Relaxed structures from a DFT study of interstitial O in Si3N4 (P63/m)

They can include metastable forms, forms that only their symmetry keeps from distorting, and reference structures, such as a clean host or a free molecule. Many lattices were held, and may come from another functional. Learned potentials proposed many of the starting structures, and made any amorphous part.

A supercell with the defect (48 N, 1 O and 36 Si atoms), relaxed in HSE06:
85
Lattice="3.8027 -6.5865 -5.8122 3.8027 6.5865 -5.8122 7.6055 0 5.8122" pbc="T T T"
N 9.983 -0.205 -9.451
N 6.247 -1.947 -9.443
N 6.591 2.161 -9.445
Si 5.413 -1.516 -7.993
Si 10.018 -1.14 -7.995
Si 7.386 2.675 -7.992
Si 7.825 -2.68 -6.54
N 6.24 -1.969 -6.538
N 9.983 -0.189 -6.547
Si 5.146 1.164 -6.536
Si 9.815 1.536 -6.545
N 6.564 2.176 -6.543
N 5.187 -4.619 -5.087
Si 3.6 -3.936 -5.085
N 3.826 -2.216 -5.077
N 8.625 -2.175 -5.086
N 11.393 -2.164 -5.078
Si 5.411 -1.521 -5.083
Si 13 -1.519 -5.086
Si 10.013 -1.132 -5.098
N 5.188 0.2 -5.086
N 12.813 0.207 -5.086
N 8.977 1.977 -5.097
Si 7.388 2.676 -5.094
N 4.821 4.391 -5.091
N 7.606 4.392 -5.088
Si 6.218 5.423 -5.086
Si 6.011 -5.068 -3.632
N 7.603 -4.399 -3.64
N 10.39 -4.411 -3.629
Si 7.817 -2.688 -3.638
N 6.239 -1.968 -3.63
N 2.38 -0.203 -3.627
N 9.978 -0.192 -3.633
Si 5.187 1.152 -3.628
Si 12.785 1.15 -3.634
Si 9.816 1.55 -3.639
N 3.815 2.195 -3.616
N 6.585 2.175 -3.64
N 11.414 2.192 -3.643
Si 4.019 3.911 -3.632
Si 10.042 -1.222 -2.252
N 5.173 -4.607 -2.184
Si 11.209 -3.934 -2.176
N 3.797 -2.193 -2.183
N 8.647 -2.221 -2.19
N 11.433 -2.213 -2.186
Si 5.397 -1.523 -2.176
Si 2.409 -1.158 -2.165
N 5.22 0.203 -2.176
N 12.788 0.203 -2.173
N 9.021 2.127 -2.233
Si 7.391 2.707 -2.197
N 4.824 4.411 -2.178
N 7.594 4.419 -2.184
Si 9.198 5.067 -2.184
Si 8.984 -5.434 -0.728
N 7.607 -4.389 -0.732
N 10.396 -4.421 -0.726
Si 7.823 -2.673 -0.726
N 6.23 -1.987 -0.729
N 9.972 -0.301 -0.725
N 2.39 -0.209 -0.721
O 8.56 0.152 -0.726
Si 5.208 1.158 -0.726
Si 2.226 1.515 -0.72
Si 9.673 1.546 -0.726
N 3.817 2.192 -0.724
N 6.606 2.194 -0.728
N 11.344 2.164 -0.723
Si 11.596 3.881 -0.722
N 10.032 4.632 -0.727
N 8.645 -2.22 0.74
Si 5.4 -1.519 0.722
N 5.217 0.207 0.723
Si 7.392 2.707 0.741
Si 10.042 -1.225 0.798
N 9.022 2.121 0.785
Si 7.811 -2.682 2.188
N 6.241 -1.953 2.173
Si 5.186 1.151 2.178
Si 9.827 1.542 2.186
N 8.62 -2.194 3.643
N 5.211 0.208 3.631
N 8.993 1.964 3.646

A supercell with the defect (48 N, 1 O and 36 Si atoms), relaxed in PBEsol:
85
Lattice="3.8027 -6.5865 -5.8122 3.8027 6.5865 -5.8122 7.6055 0 5.8122" pbc="T T T"
N 9.986 -0.192 -9.451
N 6.26 -1.951 -9.442
N 6.58 2.154 -9.444
Si 5.419 -1.529 -7.992
Si 10.027 -1.128 -7.994
Si 7.371 2.676 -7.991
Si 7.841 -2.682 -6.541
N 6.251 -1.977 -6.537
N 9.985 -0.175 -6.546
Si 5.137 1.153 -6.537
Si 9.81 1.552 -6.546
N 6.551 2.171 -6.541
N 5.179 -4.607 -5.088
Si 3.584 -3.935 -5.085
N 3.826 -2.216 -5.077
N 8.639 -2.174 -5.087
N 11.392 -2.165 -5.077
Si 5.417 -1.535 -5.083
Si 13.006 -1.535 -5.085
Si 10.021 -1.12 -5.098
N 5.177 0.187 -5.088
N 12.805 0.193 -5.087
N 8.969 1.989 -5.098
Si 7.374 2.677 -5.093
N 4.838 4.39 -5.093
N 7.607 4.391 -5.086
Si 6.228 5.435 -5.085
Si 6.005 -5.054 -3.633
N 7.604 -4.4 -3.641
N 10.378 -4.417 -3.629
Si 7.832 -2.69 -3.639
N 6.249 -1.977 -3.629
N 2.38 -0.189 -3.625
N 9.977 -0.177 -3.634
Si 5.177 1.139 -3.629
Si 12.775 1.137 -3.635
Si 9.811 1.565 -3.64
N 3.816 2.195 -3.616
N 6.575 2.167 -3.639
N 11.414 2.193 -3.645
Si 4.035 3.91 -3.633
Si 10.051 -1.208 -2.253
N 5.166 -4.594 -2.185
Si 11.194 -3.933 -2.175
N 3.796 -2.193 -2.182
N 8.662 -2.221 -2.191
N 11.433 -2.213 -2.184
Si 5.403 -1.538 -2.176
Si 2.417 -1.146 -2.164
N 5.214 0.189 -2.178
N 12.776 0.19 -2.173
N 9.017 2.145 -2.233
Si 7.377 2.706 -2.196
N 4.84 4.412 -2.179
N 7.595 4.418 -2.182
Si 9.205 5.051 -2.183
Si 8.974 -5.447 -0.729
N 7.608 -4.388 -0.734
N 10.384 -4.427 -0.725
Si 7.839 -2.673 -0.727
N 6.239 -1.998 -0.728
N 9.972 -0.285 -0.726
N 2.394 -0.196 -0.719
O 8.534 0.155 -0.724
Si 5.2 1.144 -0.727
Si 2.221 1.53 -0.72
Si 9.668 1.558 -0.726
N 3.819 2.191 -0.725
N 6.597 2.185 -0.727
N 11.342 2.162 -0.724
Si 11.612 3.877 -0.723
N 10.045 4.627 -0.726
N 8.662 -2.221 0.738
Si 5.406 -1.533 0.723
N 5.211 0.193 0.722
Si 7.378 2.707 0.742
Si 10.05 -1.211 0.799
N 9.02 2.144 0.785
Si 7.827 -2.684 2.187
N 6.253 -1.958 2.173
Si 5.177 1.138 2.177
Si 9.822 1.557 2.186
N 8.636 -2.195 3.643
N 5.204 0.194 3.63
N 8.986 1.977 3.646

A supercell with the defect (48 N, 1 O and 36 Si atoms), relaxed in RPBE:
85
Lattice="3.8027 -6.5865 -5.8122 3.8027 6.5865 -5.8122 7.6055 0 5.8122" pbc="T T T"
N 9.98 -0.195 -9.451
N 6.261 -1.945 -9.442
N 6.584 2.151 -9.444
Si 5.42 -1.526 -7.992
Si 10.024 -1.129 -7.994
Si 7.373 2.675 -7.991
Si 7.838 -2.681 -6.541
N 6.251 -1.972 -6.537
N 9.979 -0.177 -6.546
Si 5.14 1.155 -6.537
Si 9.809 1.548 -6.546
N 6.556 2.168 -6.541
N 5.179 -4.611 -5.088
Si 3.586 -3.936 -5.085
N 3.826 -2.215 -5.077
N 8.635 -2.172 -5.087
N 11.393 -2.162 -5.077
Si 5.418 -1.531 -5.082
Si 13.007 -1.531 -5.085
Si 10.017 -1.12 -5.098
N 5.183 0.189 -5.088
N 12.81 0.196 -5.087
N 8.968 1.985 -5.098
Si 7.376 2.676 -5.092
N 4.834 4.392 -5.093
N 7.607 4.392 -5.086
Si 6.224 5.434 -5.085
Si 6.005 -5.057 -3.633
N 7.604 -4.401 -3.642
N 10.383 -4.42 -3.63
Si 7.83 -2.69 -3.639
N 6.251 -1.972 -3.628
N 2.374 -0.19 -3.626
N 9.97 -0.179 -3.632
Si 5.181 1.14 -3.628
Si 12.779 1.138 -3.635
Si 9.81 1.563 -3.639
N 3.817 2.195 -3.615
N 6.58 2.165 -3.638
N 11.414 2.191 -3.645
Si 4.033 3.911 -3.633
Si 10.047 -1.21 -2.253
N 5.165 -4.599 -2.185
Si 11.196 -3.934 -2.176
N 3.797 -2.193 -2.183
N 8.661 -2.226 -2.191
N 11.433 -2.213 -2.184
Si 5.403 -1.535 -2.175
Si 2.414 -1.147 -2.165
N 5.219 0.191 -2.177
N 12.781 0.192 -2.173
N 9.018 2.144 -2.232
Si 7.38 2.707 -2.196
N 4.836 4.414 -2.179
N 7.595 4.42 -2.183
Si 9.206 5.055 -2.183
Si 8.978 -5.446 -0.729
N 7.607 -4.391 -0.734
N 10.388 -4.43 -0.725
Si 7.837 -2.676 -0.727
N 6.239 -1.998 -0.728
N 9.978 -0.283 -0.726
N 2.388 -0.198 -0.72
O 8.514 0.149 -0.724
Si 5.201 1.147 -0.727
Si 2.22 1.527 -0.72
Si 9.667 1.552 -0.726
N 3.817 2.192 -0.725
N 6.596 2.19 -0.727
N 11.343 2.162 -0.724
Si 11.61 3.877 -0.723
N 10.047 4.634 -0.726
N 8.661 -2.226 0.738
Si 5.407 -1.53 0.722
N 5.216 0.195 0.721
Si 7.381 2.708 0.741
Si 10.047 -1.213 0.799
N 9.021 2.143 0.784
Si 7.826 -2.684 2.187
N 6.256 -1.952 2.173
Si 5.18 1.139 2.177
Si 9.822 1.555 2.186
N 8.633 -2.193 3.643
N 5.21 0.196 3.629
N 8.985 1.972 3.646
